Relaxed structures: ScTi2PtN

In ScTi2PtN, every Pt atom was replaced by Ru or Pd. Each began in the structure of ScTi2PtN, and the atoms and the lattice relaxed within its symmetry.

ScTi2PtN (I4/mcm), relaxed in LDA (Quantum ESPRESSO):
{"group": "I4/mcm", "cell": {"a": 5.625, "c": 8.704}, "sites": [["N", "4c", 0, 0, 0], ["Pt", "4b", 0, 0.5, 0.25], ["Sc", "4a", 0, 0, 0.25], ["Ti", "8h", 0.1882, 0.3118, 0.5]]}

ScTi2PtN (I4/mcm), relaxed in rSCAN (VASP):
{"group": "I4/mcm", "cell": {"a": 5.729, "c": 8.815}, "sites": [["N", "4c", 0, 0, 0], ["Pt", "4b", 0, 0.5, 0.25], ["Sc", "4a", 0, 0, 0.25], ["Ti", "8h", 0.1877, 0.3123, 0.5]]}

ScTi2PtN (I4/mcm), relaxed in MS0 (VASP):
{"group": "I4/mcm", "cell": {"a": 5.736, "c": 8.807}, "sites": [["N", "4c", 0, 0, 0], ["Pt", "4b", 0, 0.5, 0.25], ["Sc", "4a", 0, 0, 0.25], ["Ti", "8h", 0.1874, 0.3126, 0.5]]}

ScTi2RuN (I4/mcm), unstable to distortion according to a learned potential, relaxed in PBEsol (our DFT code):
{"group": "I4/mcm", "cell": {"a": 5.612, "c": 8.839}, "sites": [["N", "4c", 0, 0, 0], ["Ru", "4b", 0, 0.5, 0.25], ["Sc", "4a", 0, 0, 0.25], ["Ti", "8h", 0.1859, 0.3141, 0.5]]}

ScTi2RuN (I4/mcm), unstable to distortion according to a learned potential, relaxed in rSCAN (VASP):
{"group": "I4/mcm", "cell": {"a": 5.65, "c": 8.955}, "sites": [["N", "4c", 0, 0, 0], ["Ru", "4b", 0, 0.5, 0.25], ["Sc", "4a", 0, 0, 0.25], ["Ti", "8h", 0.1842, 0.3158, 0.5]]}

ScTi2RuN (I4/mcm), unstable to distortion according to a learned potential, relaxed in MS0 (VASP):
{"group": "I4/mcm", "cell": {"a": 5.662, "c": 8.96}, "sites": [["N", "4c", 0, 0, 0], ["Ru", "4b", 0, 0.5, 0.25], ["Sc", "4a", 0, 0, 0.25], ["Ti", "8h", 0.1853, 0.3147, 0.5]]}

ScTi2PdN (I4/mcm), relaxed in PBEsol (our DFT code):
{"group": "I4/mcm", "cell": {"a": 5.65, "c": 8.88}, "sites": [["N", "4c", 0, 0, 0], ["Pd", "4b", 0, 0.5, 0.25], ["Sc", "4a", 0, 0, 0.25], ["Ti", "8h", 0.1864, 0.3136, 0.5]]}

ScTi2PdN (I4/mcm), relaxed in LDA (Quantum ESPRESSO):
{"group": "I4/mcm", "cell": {"a": 5.596, "c": 8.804}, "sites": [["N", "4c", 0, 0, 0], ["Pd", "4b", 0, 0.5, 0.25], ["Sc", "4a", 0, 0, 0.25], ["Ti", "8h", 0.186, 0.314, 0.5]]}

ScTi2PdN (I4/mcm), relaxed in rSCAN (VASP):
{"group": "I4/mcm", "cell": {"a": 5.696, "c": 8.943}, "sites": [["N", "4c", 0, 0, 0], ["Pd", "4b", 0, 0.5, 0.25], ["Sc", "4a", 0, 0, 0.25], ["Ti", "8h", 0.1853, 0.3147, 0.5]]}

ScTi2PdN (I4/mcm), relaxed in MS0 (VASP):
{"group": "I4/mcm", "cell": {"a": 5.714, "c": 8.935}, "sites": [["N", "4c", 0, 0, 0], ["Pd", "4b", 0, 0.5, 0.25], ["Sc", "4a", 0, 0, 0.25], ["Ti", "8h", 0.1861, 0.3139, 0.5]]}
